Relaxed structures: Pmmn CrSBr(001) on P-4m2 AlInAs2(112) [zincblende (110)]

3 cells of CrSBr(001) on 1 of AlInAs2(112), with [110] along [1-10]; the film is strained by +0.9% and −3.9% in the plane and +1.7% along its normal. The learned potential PET-MAD placed the film on the substrate, for up to three pairs of terminations. DFT then relaxed up to 6 Å on each side of the interface, with the rest of the substrate held and the rest of the film rigid, and the same atoms of each slab alone.

The interface (11 Al, 22 As, 18 Br, 18 Cr, 11 In and 18 S atoms), relaxed in r2SCAN+rVV10:
98
Lattice="5.8546 0 0 0 8.3105 0 0 0 60.48" pbc="T T F"
As 4.309 1.824 7.045
As 4.106 6.201 7.219
In 5.434 4.046 7.806
Al 5.421 8.14 7.851
In 2.947 1.926 9.322
Al 2.928 6.101 9.376
As 1.459 8.08 9.369
As 1.482 4.103 9.563
As 4.375 6.022 11.41
Al 5.842 4.028 11.54
In 5.83 8.201 11.546
As 4.35 2.053 11.578
As 1.464 3.958 13.505
Al 2.927 1.97 13.594
In 2.927 6.125 13.594
As 1.464 8.292 13.683
As 4.391 1.895 15.582
In 0 4.063 15.671
Al 0 8.218 15.671
As 4.391 6.23 15.76
In 2.927 2.001 17.749
Al 2.927 6.156 17.749
As 1.464 8.144 17.66
As 1.464 4.168 17.838
As 4.391 6.081 19.737
Al 0 4.093 19.826
In 0 8.249 19.826
As 4.391 2.106 19.915
As 1.464 4.019 21.815
Al 2.927 2.031 21.904
In 2.927 6.187 21.904
As 1.464 0.043 21.993
As 4.344 1.943 23.93
In 5.828 4.1 23.954
Al 5.845 8.286 23.962
As 4.381 6.288 24.076
As 1.475 8.198 25.949
As 1.464 4.215 26.125
Al 2.93 6.203 26.103
In 2.951 2.051 26.197
Al 5.421 4.162 27.639
In 5.433 8.261 27.727
As 4.096 6.095 28.263
As 4.308 2.173 28.476
Br 1.518 1.711 31.534
Br 5.425 7.258 31.541
Br 3.465 4.48 31.55
Cr 0.543 0.329 33.368
Cr 2.496 3.096 33.369
Cr 4.441 5.864 33.372
S 4.445 1.711 33.764
S 0.541 4.481 33.764
S 2.494 7.252 33.764
S 1.518 1.712 35.013
S 3.468 4.481 35.015
S 5.421 7.252 35.012
Cr 3.469 0.326 35.409
Cr 5.421 3.097 35.409
Cr 1.516 5.867 35.409
Br 4.445 1.711 37.229
Br 0.542 4.481 37.229
Br 2.493 7.252 37.229
Br 1.517 1.711 39.671
Br 3.469 4.481 39.671
Br 5.42 7.252 39.671
Cr 0.542 0.326 41.478
Cr 2.493 3.096 41.478
Cr 4.445 5.867 41.478
S 4.445 1.711 41.889
S 0.542 4.481 41.889
S 2.493 7.252 41.889
S 1.517 1.711 43.117
S 3.469 4.481 43.117
S 5.42 7.252 43.117
Cr 3.469 0.326 43.529
Cr 5.42 3.096 43.529
Cr 1.517 5.867 43.529
Br 4.445 1.711 45.336
Br 0.542 4.481 45.336
Br 2.493 7.252 45.336
Br 1.517 1.711 47.778
Br 3.469 4.481 47.778
Br 5.42 7.252 47.778
Cr 0.542 0.326 49.585
Cr 2.493 3.096 49.585
Cr 4.445 5.867 49.585
S 4.445 1.711 49.996
S 0.542 4.481 49.996
S 2.493 7.252 49.996
S 1.517 1.711 51.224
S 3.469 4.481 51.224
S 5.42 7.252 51.224
Cr 3.469 0.326 51.635
Cr 5.42 3.096 51.635
Cr 1.517 5.867 51.635
Br 4.445 1.711 53.442
Br 0.542 4.481 53.442
Br 2.493 7.252 53.442

The strained slab of Pmmn CrSBr(001) alone (18 Br, 18 Cr and 18 S atoms), relaxed in r2SCAN+rVV10:
54
Lattice="5.8546 0 0 0 8.3105 0 0 0 35.84" pbc="T T F"
Br 1.518 1.712 6.968
Br 3.469 4.482 6.968
Br 5.421 7.252 6.968
Cr 0.542 0.326 8.79
Cr 2.493 3.096 8.79
Cr 4.445 5.867 8.79
S 4.445 1.711 9.187
S 0.542 4.481 9.187
S 2.493 7.252 9.187
S 1.517 1.712 10.435
S 3.469 4.482 10.435
S 5.42 7.252 10.435
Cr 3.469 0.326 10.829
Cr 5.42 3.096 10.829
Cr 1.517 5.867 10.829
Br 4.445 1.711 12.646
Br 0.542 4.481 12.646
Br 2.493 7.252 12.646
Br 1.517 1.711 15.088
Br 3.469 4.481 15.088
Br 5.42 7.252 15.088
Cr 0.542 0.326 16.895
Cr 2.493 3.096 16.895
Cr 4.445 5.867 16.895
S 4.445 1.711 17.306
S 0.542 4.481 17.306
S 2.493 7.252 17.306
S 1.517 1.711 18.534
S 3.469 4.481 18.534
S 5.42 7.252 18.534
Cr 3.469 0.326 18.945
Cr 5.42 3.096 18.945
Cr 1.517 5.867 18.945
Br 4.445 1.711 20.752
Br 0.542 4.481 20.752
Br 2.493 7.252 20.752
Br 1.517 1.711 23.195
Br 3.469 4.481 23.195
Br 5.42 7.252 23.195
Cr 0.542 0.326 25.002
Cr 2.493 3.096 25.002
Cr 4.445 5.867 25.002
S 4.445 1.711 25.413
S 0.542 4.481 25.413
S 2.493 7.252 25.413
S 1.517 1.711 26.641
S 3.469 4.481 26.641
S 5.42 7.252 26.641
Cr 3.469 0.326 27.052
Cr 5.42 3.096 27.052
Cr 1.517 5.867 27.052
Br 4.445 1.711 28.859
Br 0.542 4.481 28.859
Br 2.493 7.252 28.859
